Relaxed structures from a DFT study of a vacancy of Zn at the 180° domain wall on (21-30) in wurtzite ZnO

They can include metastable forms and reference structures, such as a clean host or a free molecule. Learned potentials proposed many of the starting structures, and made any amorphous part.

The defect with the wall at one place (O108Zn107, charge -2), relaxed in r2SCAN+rVV10:
215
Lattice="10.3901 0 0 0 8.5351 0 -0.0003 3.0373 28.6637" pbc="T T T"
O 2.908 0.246 0.401
O 8.092 0.249 0.391
Zn 4.938 0.268 0.388
Zn 10.123 0.268 0.397
Zn 2.334 2.051 0.75
Zn 7.529 2.057 0.743
O 0.305 2.076 0.768
O 5.499 2.079 0.761
O 2.898 5.741 1.466
O 8.088 5.741 1.461
Zn 4.926 5.753 1.467
Zn 10.116 5.755 1.471
O 0.318 7.577 1.811
Zn 2.293 7.561 1.775
O 5.514 7.577 1.806
Zn 7.488 7.563 1.77
O 2.911 2.69 2.511
Zn 4.883 2.697 2.491
O 8.104 2.69 2.508
Zn 10.076 2.699 2.495
Zn 2.284 4.518 2.839
Zn 7.479 4.519 2.838
O 0.311 4.523 2.866
O 5.507 4.522 2.865
O 2.902 8.179 3.556
Zn 4.872 8.189 3.555
O 8.096 8.179 3.554
Zn 10.066 8.19 3.558
O 0.303 1.48 3.918
Zn 2.275 1.468 3.908
O 5.499 1.48 3.917
Zn 7.47 1.469 3.907
O 2.9 5.127 4.612
Zn 4.871 5.134 4.619
O 8.094 5.127 4.612
Zn 10.065 5.135 4.619
O 0.302 6.963 4.961
Zn 2.275 6.956 4.955
O 5.497 6.964 4.962
Zn 7.47 6.957 4.956
O 2.9 2.078 5.67
Zn 4.873 2.085 5.678
O 8.094 2.078 5.671
Zn 10.067 2.087 5.678
O 0.303 3.916 6.02
Zn 2.273 3.907 6.015
O 5.498 3.915 6.021
Zn 7.468 3.908 6.018
O 2.902 7.562 6.713
Zn 4.873 7.574 6.727
O 8.096 7.563 6.716
Zn 10.067 7.575 6.723
O 0.305 0.863 7.075
Zn 2.276 0.852 7.077
O 5.5 0.863 7.078
Zn 7.47 0.854 7.081
O 2.912 4.519 7.766
Zn 4.885 4.522 7.797
O 8.105 4.52 7.77
Zn 10.078 4.524 7.794
Zn 2.286 6.344 8.139
Zn 7.481 6.346 8.145
O 0.314 6.353 8.116
O 5.51 6.352 8.122
O 2.92 1.462 8.825
O 8.111 1.464 8.831
Zn 4.894 1.48 8.863
Zn 10.086 1.48 8.858
O 0.302 3.299 9.162
Zn 2.328 3.285 9.161
O 5.498 3.3 9.171
Zn 7.526 3.291 9.174
O 2.908 6.964 9.864
Zn 4.939 6.988 9.887
O 8.09 6.966 9.876
Zn 10.121 6.99 9.876
O 0.309 8.793 10.229
Zn 2.337 8.771 10.241
O 5.503 8.796 10.24
Zn 7.534 8.778 10.255
Zn 0.348 3.913 11.049
O 2.376 3.898 11.008
O 7.57 3.901 11.022
Zn 5.546 3.914 11.057
O 10.164 5.726 11.35
Zn 2.948 5.705 11.393
O 4.973 5.728 11.371
Zn 8.142 5.71 11.418
Zn 0.344 9.407 12.123
O 2.369 9.395 12.08
Zn 5.542 9.402 12.134
O 7.561 9.401 12.094
Zn 2.962 2.682 12.439
O 4.935 2.688 12.421
O 10.131 2.69 12.412
Zn 8.162 2.688 12.46
Zn 0.364 6.346 13.126
O 2.336 6.346 13.102
O 7.528 6.344 13.132
Zn 5.562 6.338 13.153
Zn 2.957 8.166 13.497
O 4.927 8.163 13.477
Zn 8.148 8.173 13.518
O 10.116 8.162 13.453
Zn 0.33 3.305 14.235
O 2.307 3.292 14.166
Zn 5.546 3.298 14.226
O 7.512 3.3 14.191
O 4.894 5.12 14.515
O 10.106 5.136 14.479
Zn 2.924 5.119 14.553
Zn 8.149 5.126 14.602
O 2.303 8.767 15.222
O 7.492 8.787 15.242
Zn 0.332 8.761 15.26
Zn 5.528 8.774 15.28
O 10.087 2.034 15.548
Zn 2.905 2.067 15.605
O 4.878 2.062 15.572
Zn 8.129 2.087 15.65
Zn 0.293 5.714 16.349
O 2.27 5.738 16.263
Zn 5.485 5.721 16.324
O 7.441 5.741 16.295
O 4.857 7.557 16.641
O 10.061 7.555 16.617
Zn 2.886 7.551 16.677
Zn 8.094 7.551 16.683
O 2.255 2.658 17.329
Zn 0.273 2.692 17.393
Zn 5.473 2.675 17.375
O 7.429 2.66 17.367
O 9.951 4.425 17.481
Zn 2.806 4.507 17.724
O 4.827 4.488 17.66
Zn 8.091 4.517 17.776
Zn 0.261 8.09 18.441
O 2.244 8.173 18.399
Zn 5.465 8.158 18.432
O 7.423 8.151 18.408
O 10.047 9.963 18.737
Zn 2.849 9.998 18.772
O 4.824 9.989 18.762
Zn 8.083 9.969 18.775
O 2.486 5.111 19.47
Zn 5.323 5.102 19.472
O 7.32 5.103 19.474
Zn 2.803 6.929 19.822
Zn 8.085 6.882 19.816
O 4.824 6.974 19.835
O 9.967 7.047 19.849
Zn 0.246 10.584 20.508
O 2.235 10.569 20.54
Zn 5.461 10.591 20.524
O 7.421 10.58 20.523
Zn 8.093 3.913 20.825
Zn 2.793 3.89 20.862
O 4.818 3.855 20.915
O 9.959 3.732 21.03
Zn 0.272 7.483 21.537
Zn 5.475 7.547 21.57
O 2.254 7.551 21.617
O 7.432 7.551 21.603
Zn 2.87 9.373 21.933
Zn 8.116 9.373 21.893
O 10.07 9.328 21.98
O 4.845 9.374 21.961
Zn 0.284 4.492 22.578
Zn 5.484 4.495 22.613
O 2.264 4.499 22.678
O 7.44 4.517 22.65
Zn 2.893 6.321 22.974
O 4.864 6.326 23.013
Zn 8.104 6.331 22.959
O 10.069 6.312 23.037
Zn 0.306 10.003 23.669
O 2.287 9.993 23.729
Zn 5.523 9.994 23.673
O 7.49 9.999 23.699
Zn 2.918 3.284 24.033
Zn 8.141 3.298 23.986
O 4.888 3.279 24.072
O 10.096 3.283 24.106
Zn 0.339 6.949 24.732
Zn 5.538 6.945 24.722
O 2.312 6.944 24.778
O 7.505 6.951 24.767
Zn 2.947 8.769 25.083
O 4.917 8.771 25.122
Zn 8.145 8.779 25.064
O 10.111 8.772 25.134
Zn 0.357 3.907 25.805
O 2.33 3.906 25.834
Zn 5.557 3.899 25.786
O 7.524 3.904 25.805
Zn 8.155 5.727 26.137
Zn 2.961 5.728 26.151
O 4.932 5.726 26.174
O 10.124 5.732 26.19
Zn 0.367 9.394 26.858
O 2.342 9.384 26.883
Zn 5.566 9.392 26.853
O 7.537 9.389 26.871
Zn 2.946 11.205 27.176
O 4.969 11.213 27.213
Zn 8.144 11.213 27.157
O 10.164 11.212 27.228
O 2.372 6.348 27.927
O 7.566 6.35 27.916
Zn 0.344 6.37 27.9
Zn 5.541 6.369 27.888
Zn 2.946 8.159 28.249
Zn 8.143 8.162 28.239
O 4.972 8.177 28.282
O 10.168 8.178 28.289

The defect with the wall at one place (O108Zn107, charge -2), relaxed in r2SCAN+rVV10:
215
Lattice="10.3901 0 0 0 8.5351 0 -0.0003 3.0373 28.6637" pbc="T T T"
O 2.816 0.248 0.39
O 8.01 0.245 0.375
Zn 4.84 0.261 0.424
Zn 10.038 0.26 0.417
O 0.221 2.073 0.717
O 5.413 2.075 0.739
Zn 2.243 2.058 0.785
Zn 7.438 2.052 0.76
O 8.016 5.742 1.447
O 2.824 5.748 1.461
Zn 4.844 5.749 1.501
Zn 10.042 5.754 1.49
O 0.254 7.572 1.779
Zn 2.224 7.57 1.827
O 5.451 7.57 1.788
Zn 7.424 7.565 1.806
O 2.857 2.691 2.499
Zn 4.823 2.686 2.52
O 8.05 2.693 2.469
Zn 10.021 2.693 2.493
O 0.27 4.51 2.82
O 5.459 4.51 2.845
Zn 2.238 4.52 2.886
Zn 7.429 4.514 2.864
O 8.078 8.175 3.533
O 2.874 8.183 3.558
Zn 4.84 8.18 3.593
Zn 10.056 8.187 3.603
O 0.28 1.483 3.846
O 5.492 1.467 3.882
Zn 7.462 1.466 3.92
Zn 2.236 1.473 3.97
O 2.893 5.134 4.609
Zn 4.857 5.121 4.647
O 8.083 5.114 4.589
Zn 10.054 5.108 4.627
O 0.299 6.917 4.915
O 5.508 6.944 4.939
Zn 7.481 6.949 4.972
Zn 2.257 6.969 5.017
O 8.116 2.084 5.63
O 2.945 2.088 5.662
Zn 4.9 2.069 5.691
Zn 10.093 2.062 5.716
O 0.325 3.902 5.985
O 5.528 3.904 6.008
Zn 7.5 3.898 6.044
Zn 2.292 3.899 6.05
O 2.956 7.542 6.734
O 8.131 7.54 6.696
Zn 4.913 7.557 6.742
O 0.435 0.772 6.848
Zn 10.113 7.575 6.76
O 5.558 0.834 7.026
Zn 2.295 0.864 7.144
Zn 7.579 0.854 7.091
Zn 10.124 4.437 7.808
O 2.962 4.499 7.776
Zn 4.92 4.506 7.799
O 8.141 4.52 7.767
O 0.339 6.31 8.104
Zn 2.303 6.317 8.142
O 5.561 6.336 8.129
Zn 7.537 6.345 8.139
O 3.066 1.45 8.841
Zn 5.064 1.449 8.839
O 7.899 1.458 8.837
Zn 2.3 3.229 9.183
O 5.561 3.322 9.202
Zn 7.582 3.277 9.189
O 0.418 3.394 9.216
O 2.965 6.928 9.89
Zn 4.924 6.938 9.891
O 8.15 6.917 9.907
Zn 10.14 6.931 9.875
Zn 2.293 8.796 10.191
Zn 7.593 8.772 10.229
O 5.567 8.737 10.282
O 0.426 8.614 10.397
Zn 10.114 3.83 10.904
Zn 4.91 3.894 10.937
O 2.953 3.898 10.97
O 8.131 3.898 10.984
O 0.315 5.676 11.346
Zn 2.269 5.72 11.261
O 5.541 5.721 11.328
Zn 7.516 5.721 11.299
Zn 10.101 9.375 11.945
O 2.945 9.399 12.017
Zn 4.902 9.377 11.98
O 8.121 9.381 12.045
Zn 2.281 2.678 12.326
Zn 7.492 2.668 12.341
O 0.317 2.659 12.404
O 5.521 2.673 12.38
Zn 4.863 6.341 13.04
Zn 10.079 6.35 13.036
O 2.895 6.346 13.066
O 8.098 6.34 13.096
Zn 2.245 8.18 13.353
O 5.497 8.161 13.439
Zn 7.467 8.166 13.4
O 0.289 8.165 13.473
O 2.88 3.298 14.134
Zn 4.847 3.292 14.089
O 8.074 3.292 14.145
Zn 10.046 3.296 14.099
Zn 2.24 5.126 14.431
Zn 7.439 5.116 14.45
O 0.274 5.119 14.501
O 5.468 5.118 14.489
O 2.861 8.786 15.172
Zn 4.829 8.781 15.153
O 8.056 8.788 15.201
Zn 10.028 8.789 15.172
Zn 2.23 2.074 15.503
O 5.454 2.073 15.541
Zn 7.424 2.075 15.518
O 0.262 2.079 15.557
O 2.848 5.736 16.238
Zn 4.82 5.739 16.22
O 8.044 5.732 16.25
Zn 10.018 5.741 16.224
Zn 2.241 7.56 16.524
Zn 7.439 7.552 16.543
O 0.222 7.559 16.595
O 5.417 7.56 16.58
O 2.82 2.697 17.283
Zn 4.844 2.716 17.255
O 8.014 2.695 17.294
Zn 10.041 2.717 17.266
Zn 2.243 4.509 17.605
O 5.413 4.524 17.649
Zn 7.44 4.506 17.616
O 0.218 4.525 17.656
Zn 0.263 8.188 18.428
O 2.293 8.168 18.422
Zn 5.448 8.187 18.418
O 7.478 8.165 18.432
Zn 2.856 9.977 18.774
O 4.887 9.999 18.791
Zn 8.052 9.971 18.78
O 10.081 9.996 18.799
Zn 0.27 5.139 19.502
O 2.297 5.125 19.491
Zn 5.46 5.137 19.498
O 7.487 5.125 19.497
Zn 2.897 6.948 19.801
Zn 8.093 6.945 19.805
O 4.872 6.962 19.837
O 10.068 6.962 19.841
Zn 0.31 10.618 20.526
O 2.282 10.61 20.538
Zn 5.503 10.617 20.522
O 7.475 10.609 20.541
Zn 2.906 3.904 20.869
O 4.879 3.906 20.896
Zn 8.102 3.902 20.87
O 10.074 3.907 20.897
Zn 0.32 7.575 21.589
O 2.29 7.563 21.585
Zn 5.513 7.573 21.586
O 7.484 7.563 21.587
Zn 2.916 9.389 21.938
O 4.887 9.399 21.947
Zn 8.111 9.388 21.939
O 10.082 9.4 21.949
Zn 0.321 4.519 22.65
O 2.292 4.511 22.643
Zn 5.515 4.518 22.649
O 7.485 4.511 22.643
Zn 2.916 6.342 22.987
O 4.889 6.348 22.993
Zn 8.111 6.341 22.986
O 10.084 6.348 22.992
Zn 0.319 10.006 23.709
O 2.292 9.998 23.701
Zn 5.513 10.005 23.709
O 7.486 9.998 23.701
Zn 2.918 3.293 24.049
Zn 8.113 3.292 24.046
O 4.888 3.299 24.052
O 10.083 3.3 24.05
O 2.29 6.947 24.747
O 7.483 6.947 24.744
Zn 0.319 6.96 24.754
Zn 5.512 6.958 24.757
Zn 2.916 8.773 25.112
O 4.886 8.783 25.109
Zn 8.11 8.772 25.108
O 10.081 8.783 25.106
Zn 0.308 3.909 25.825
O 2.281 3.904 25.801
Zn 5.501 3.907 25.828
O 7.474 3.904 25.797
O 10.072 5.737 26.147
Zn 2.905 5.73 26.176
O 4.876 5.736 26.152
Zn 8.1 5.728 26.169
Zn 0.3 9.399 26.889
O 2.275 9.384 26.861
Zn 5.492 9.399 26.894
O 7.466 9.382 26.855
Zn 2.86 11.21 27.205
O 4.888 11.22 27.201
Zn 8.058 11.205 27.192
O 10.084 11.218 27.193
O 7.477 6.348 27.894
Zn 0.265 6.375 27.907
O 2.295 6.35 27.907
Zn 5.447 6.372 27.917
Zn 2.852 8.162 28.285
O 4.883 8.18 28.271
Zn 8.049 8.155 28.272
O 10.077 8.178 28.26

The defect with the wall at one place (O108Zn107, charge -2), relaxed in r2SCAN+rVV10:
215
Lattice="10.3901 0 0 0 8.5351 0 -0.0003 3.0373 28.6637" pbc="T T T"
O 2.869 0.245 0.384
O 8.061 0.245 0.384
Zn 4.898 0.272 0.403
Zn 10.09 0.274 0.403
O 0.268 2.084 0.754
Zn 2.297 2.052 0.76
O 5.464 2.083 0.754
Zn 7.493 2.053 0.76
O 2.86 5.741 1.452
O 8.052 5.74 1.454
Zn 4.886 5.756 1.481
Zn 10.078 5.759 1.479
O 0.283 7.581 1.794
Zn 2.258 7.563 1.783
O 5.478 7.58 1.796
Zn 7.452 7.563 1.786
O 2.877 2.69 2.499
Zn 4.849 2.698 2.506
O 8.071 2.69 2.502
Zn 10.043 2.7 2.506
O 0.279 4.525 2.847
Zn 2.251 4.519 2.849
O 5.475 4.522 2.853
Zn 7.446 4.519 2.854
O 2.872 8.18 3.541
O 8.065 8.179 3.545
Zn 4.841 8.189 3.571
Zn 10.035 8.193 3.567
O 0.275 1.481 3.904
Zn 2.246 1.468 3.921
O 5.471 1.479 3.906
Zn 7.441 1.47 3.927
O 2.874 5.131 4.596
Zn 4.843 5.135 4.63
O 8.065 5.13 4.605
Zn 10.035 5.143 4.62
O 0.276 6.968 4.947
Zn 2.248 6.959 4.967
O 5.471 6.963 4.952
Zn 7.443 6.961 4.974
O 2.878 2.076 5.66
Zn 4.85 2.081 5.693
O 8.072 2.078 5.668
Zn 10.045 2.083 5.693
O 0.282 3.914 5.982
Zn 2.249 3.907 6.019
O 5.48 3.91 6.001
Zn 7.448 3.908 6.035
O 2.882 7.567 6.703
Zn 4.852 7.573 6.741
O 8.075 7.566 6.712
Zn 10.047 7.582 6.735
O 0.281 0.866 7.07
Zn 2.246 0.855 7.094
O 5.49 0.858 7.065
Zn 7.46 0.859 7.112
O 2.905 4.525 7.741
Zn 4.873 4.517 7.799
O 8.081 4.519 7.771
Zn 10.054 4.518 7.778
O 0.296 6.34 8.088
Zn 2.264 6.34 8.142
O 5.495 6.345 8.11
Zn 7.466 6.348 8.161
O 2.913 1.462 8.816
O 8.096 1.468 8.845
Zn 4.883 1.471 8.872
Zn 10.076 1.488 8.906
O 0.312 3.302 9.102
Zn 2.316 3.29 9.154
O 5.481 3.292 9.151
Zn 7.516 3.295 9.21
O 2.893 6.955 9.852
Zn 4.918 6.969 9.892
O 8.073 6.973 9.877
Zn 10.108 6.963 9.873
O 0.318 8.745 10.19
Zn 2.32 8.764 10.238
O 5.484 8.775 10.226
Zn 7.523 8.786 10.291
O 2.35 3.908 10.984
O 7.489 3.918 11.036
Zn 0.32 3.894 11.057
Zn 5.488 3.902 11.057
O 10.135 5.714 11.344
Zn 2.894 5.71 11.406
O 4.918 5.72 11.377
Zn 8.117 5.702 11.418
O 9.986 2.576 12.139
Zn 0.309 9.391 12.131
O 2.34 9.372 12.072
Zn 5.478 9.385 12.13
O 7.477 9.379 12.129
Zn 2.852 2.683 12.44
O 4.868 2.66 12.384
Zn 8.136 2.686 12.485
O 2.285 6.347 13.119
Zn 5.514 6.329 13.147
O 7.471 6.33 13.128
Zn 0.304 6.258 13.158
O 4.863 8.15 13.493
Zn 8.129 8.145 13.499
O 10.092 8.13 13.458
Zn 2.89 8.167 13.499
O 2.509 3.286 14.187
Zn 5.37 3.276 14.197
O 7.364 3.276 14.192
Zn 2.842 5.1 14.543
Zn 8.121 5.054 14.538
O 4.862 5.146 14.552
O 10.003 5.217 14.564
O 7.452 8.749 15.249
Zn 0.278 8.752 15.235
O 2.265 8.742 15.264
Zn 5.495 8.761 15.253
Zn 8.117 2.082 15.548
O 4.845 2.026 15.633
Zn 2.817 2.066 15.578
O 9.985 1.901 15.748
Zn 0.296 5.65 16.256
O 2.279 5.723 16.334
Zn 5.497 5.717 16.292
O 7.455 5.721 16.322
Zn 8.137 7.541 16.62
Zn 2.89 7.545 16.657
O 4.864 7.542 16.682
O 10.091 7.495 16.699
Zn 0.299 2.662 17.301
Zn 5.496 2.664 17.337
O 2.279 2.669 17.398
O 7.454 2.685 17.373
Zn 2.905 4.492 17.694
O 4.876 4.496 17.732
Zn 8.116 4.499 17.68
O 10.081 4.482 17.755
Zn 0.314 8.175 18.389
O 2.294 8.165 18.449
Zn 5.531 8.165 18.394
O 7.497 8.169 18.419
Zn 8.142 10.003 18.716
Zn 2.919 9.991 18.761
O 4.891 9.983 18.795
O 10.1 9.988 18.829
Zn 5.537 5.115 19.445
Zn 0.338 5.12 19.454
O 2.311 5.119 19.496
O 7.505 5.123 19.485
Zn 2.94 6.944 19.81
O 4.913 6.943 19.84
Zn 8.14 6.952 19.791
O 10.108 6.945 19.852
Zn 0.351 10.612 20.529
Zn 5.55 10.604 20.508
O 7.518 10.605 20.533
O 2.324 10.608 20.562
Zn 2.954 3.9 20.865
O 4.925 3.898 20.894
Zn 8.148 3.898 20.85
O 10.117 3.905 20.909
Zn 0.358 7.566 21.571
O 2.332 7.559 21.605
Zn 5.556 7.56 21.565
O 7.526 7.56 21.592
Zn 2.963 9.384 21.929
Zn 8.156 9.389 21.91
O 4.934 9.387 21.954
O 10.126 9.389 21.971
Zn 0.367 4.519 22.634
Zn 5.563 4.513 22.623
O 7.533 4.512 22.645
O 2.339 4.513 22.655
Zn 2.967 6.339 22.982
O 4.938 6.341 23.004
Zn 8.162 6.34 22.971
O 10.132 6.346 23.011
Zn 0.37 10.004 23.702
O 2.344 9.997 23.715
Zn 5.567 10.001 23.691
O 7.538 9.997 23.703
Zn 2.972 3.29 24.032
Zn 8.167 3.291 24.025
O 4.942 3.296 24.056
O 10.136 3.299 24.063
Zn 0.373 6.959 24.748
Zn 5.569 6.956 24.742
O 2.344 6.946 24.762
O 7.54 6.946 24.755
Zn 2.974 8.771 25.096
O 4.944 8.781 25.117
Zn 8.167 8.773 25.088
O 10.137 8.783 25.125
Zn 0.367 3.91 25.811
O 2.34 3.904 25.806
Zn 5.563 3.907 25.806
O 7.535 3.903 25.801
Zn 2.966 5.727 26.162
O 4.938 5.735 26.164
Zn 8.16 5.728 26.157
O 10.131 5.737 26.168
Zn 0.361 9.402 26.881
O 2.335 9.383 26.867
Zn 5.556 9.4 26.877
O 7.53 9.383 26.862
Zn 2.929 11.207 27.18
O 4.956 11.223 27.206
Zn 8.123 11.207 27.178
O 10.149 11.224 27.209
O 2.35 6.344 27.911
O 7.545 6.343 27.909
Zn 0.32 6.376 27.908
Zn 5.516 6.374 27.905
Zn 2.917 8.155 28.259
O 4.947 8.182 28.276
Zn 8.109 8.156 28.257
O 10.138 8.183 28.276

The defect with the wall at one place (O108Zn107, charge -2), relaxed in r2SCAN+rVV10:
215
Lattice="10.3901 0 0 0 8.5351 0 -0.0003 3.0373 28.6637" pbc="T T T"
O 2.862 0.243 0.384
O 8.055 0.243 0.384
Zn 4.892 0.271 0.403
Zn 10.084 0.273 0.404
O 0.261 2.084 0.751
Zn 2.291 2.05 0.755
O 5.457 2.084 0.751
Zn 7.486 2.052 0.756
O 2.852 5.739 1.453
O 8.044 5.739 1.453
Zn 4.878 5.756 1.483
Zn 10.07 5.758 1.481
O 0.275 7.58 1.796
Zn 2.249 7.561 1.783
O 5.47 7.579 1.798
Zn 7.444 7.562 1.785
O 2.867 2.691 2.495
Zn 4.839 2.699 2.502
O 8.061 2.691 2.498
Zn 10.033 2.701 2.501
O 0.269 4.524 2.852
Zn 2.241 4.519 2.85
O 5.463 4.523 2.858
Zn 7.435 4.519 2.854
O 2.86 8.178 3.542
O 8.053 8.178 3.546
Zn 4.83 8.188 3.571
Zn 10.023 8.191 3.567
O 0.262 1.48 3.898
Zn 2.232 1.468 3.913
O 5.457 1.479 3.902
Zn 7.428 1.469 3.919
O 2.86 5.13 4.599
Zn 4.829 5.136 4.633
O 8.052 5.13 4.606
Zn 10.022 5.141 4.624
O 0.262 6.967 4.949
Zn 2.234 6.958 4.968
O 5.457 6.964 4.956
Zn 7.43 6.96 4.976
O 2.862 2.08 5.651
Zn 4.833 2.083 5.685
O 8.054 2.081 5.659
Zn 10.026 2.086 5.681
O 0.265 3.913 5.992
Zn 2.235 3.908 6.026
O 5.459 3.911 6.009
Zn 7.429 3.91 6.038
O 2.865 7.567 6.707
Zn 4.837 7.572 6.747
O 8.059 7.568 6.716
Zn 10.032 7.578 6.74
O 0.267 0.868 7.057
Zn 2.234 0.859 7.082
O 5.468 0.863 7.062
Zn 7.439 0.863 7.099
O 2.877 4.518 7.752
Zn 4.845 4.521 7.802
O 8.056 4.518 7.771
Zn 10.026 4.524 7.779
O 0.273 6.343 8.098
Zn 2.24 6.338 8.139
O 5.474 6.347 8.116
Zn 7.442 6.347 8.158
O 2.892 1.471 8.804
O 8.078 1.475 8.828
Zn 4.862 1.47 8.867
Zn 10.053 1.475 8.877
O 0.288 3.304 9.127
Zn 2.248 3.293 9.192
O 5.483 3.297 9.169
Zn 7.459 3.302 9.242
O 2.901 6.945 9.861
Zn 4.87 6.964 9.922
O 8.075 6.962 9.891
Zn 10.051 6.951 9.91
O 0.293 8.751 10.18
Zn 2.301 8.768 10.213
O 5.481 8.778 10.217
Zn 7.514 8.796 10.267
O 2.865 3.916 10.9
O 8.049 3.932 10.946
Zn 4.892 3.913 10.956
Zn 10.114 3.915 10.95
O 0.292 5.731 11.249
Zn 2.31 5.723 11.296
O 5.448 5.732 11.286
Zn 7.487 5.724 11.32
O 2.354 9.366 12.046
Zn 0.32 9.386 12.117
Zn 5.505 9.404 12.119
O 7.515 9.392 12.107
O 10.124 2.607 12.287
O 4.892 2.654 12.409
Zn 2.787 2.679 12.46
Zn 8.214 2.659 12.54
O 2.333 6.348 13.132
Zn 0.293 6.246 13.173
Zn 5.476 6.335 13.182
O 7.481 6.339 13.158
O 10.106 8.118 13.444
Zn 8.141 8.142 13.487
Zn 2.907 8.169 13.48
O 4.882 8.164 13.48
O 2.495 3.285 14.198
Zn 5.4 3.272 14.189
O 7.391 3.274 14.195
Zn 2.851 5.096 14.539
Zn 8.131 5.062 14.533
O 4.871 5.133 14.562
O 10.015 5.201 14.569
Zn 0.295 8.75 15.221
Zn 5.509 8.767 15.248
O 7.465 8.753 15.24
O 2.282 8.743 15.251
O 4.862 2.03 15.633
Zn 2.837 2.063 15.58
Zn 8.131 2.08 15.561
O 9.996 1.886 15.759
Zn 0.312 5.648 16.258
O 2.292 5.721 16.336
Zn 5.511 5.716 16.298
O 7.467 5.721 16.324
Zn 2.901 7.546 16.647
Zn 8.149 7.543 16.61
O 4.877 7.544 16.674
O 10.104 7.493 16.689
Zn 0.315 2.659 17.303
Zn 5.505 2.665 17.34
O 2.294 2.668 17.399
O 7.463 2.687 17.378
Zn 2.916 4.492 17.695
O 4.887 4.497 17.735
Zn 8.128 4.5 17.682
O 10.093 4.479 17.754
Zn 0.323 8.174 18.381
O 2.304 8.164 18.441
Zn 5.541 8.164 18.389
O 7.508 8.169 18.412
Zn 8.153 10.001 18.718
Zn 2.929 9.988 18.762
O 4.901 9.981 18.796
O 10.11 9.985 18.831
Zn 5.546 5.115 19.448
Zn 0.346 5.119 19.455
O 2.319 5.118 19.497
O 7.514 5.124 19.487
Zn 2.947 6.945 19.805
O 4.921 6.944 19.836
O 10.117 6.945 19.847
Zn 8.149 6.954 19.787
Zn 0.359 10.611 20.53
Zn 5.558 10.603 20.509
O 7.525 10.604 20.534
O 2.332 10.607 20.563
Zn 2.96 3.898 20.865
O 4.932 3.897 20.895
Zn 8.155 3.897 20.851
O 10.124 3.904 20.909
Zn 0.364 7.565 21.567
O 2.337 7.558 21.601
Zn 5.562 7.559 21.562
O 7.532 7.56 21.588
Zn 2.968 9.383 21.93
Zn 8.162 9.388 21.91
O 4.939 9.386 21.955
O 10.131 9.387 21.972
Zn 0.371 4.518 22.634
Zn 5.567 4.512 22.624
O 7.537 4.511 22.645
O 2.343 4.512 22.655
Zn 2.97 6.338 22.979
O 4.942 6.341 23.001
Zn 8.165 6.339 22.968
O 10.136 6.346 23.008
Zn 0.373 10.002 23.702
O 2.346 9.996 23.715
Zn 5.569 10 23.691
O 7.541 9.996 23.703
Zn 2.974 3.289 24.031
Zn 8.169 3.29 24.024
O 4.944 3.295 24.056
O 10.138 3.298 24.063
Zn 0.374 6.959 24.745
Zn 5.57 6.956 24.74
O 2.345 6.946 24.76
O 7.541 6.945 24.752
Zn 2.975 8.77 25.096
O 4.945 8.781 25.118
Zn 8.168 8.771 25.088
O 10.137 8.782 25.125
Zn 0.367 3.909 25.812
O 2.339 3.903 25.806
Zn 5.562 3.907 25.807
O 7.535 3.902 25.801
Zn 2.965 5.726 26.159
O 4.937 5.735 26.162
Zn 8.159 5.727 26.155
O 10.13 5.736 26.165
Zn 0.358 9.401 26.882
O 2.333 9.382 26.867
Zn 5.554 9.4 26.878
O 7.528 9.382 26.862
Zn 2.927 11.205 27.179
O 4.953 11.223 27.207
Zn 8.121 11.206 27.177
O 10.147 11.223 27.209
O 2.346 6.343 27.908
O 7.541 6.342 27.907
Zn 0.316 6.377 27.905
Zn 5.512 6.375 27.903
Zn 2.913 8.154 28.259
O 4.943 8.182 28.277
Zn 8.105 8.155 28.257
O 10.135 8.183 28.278
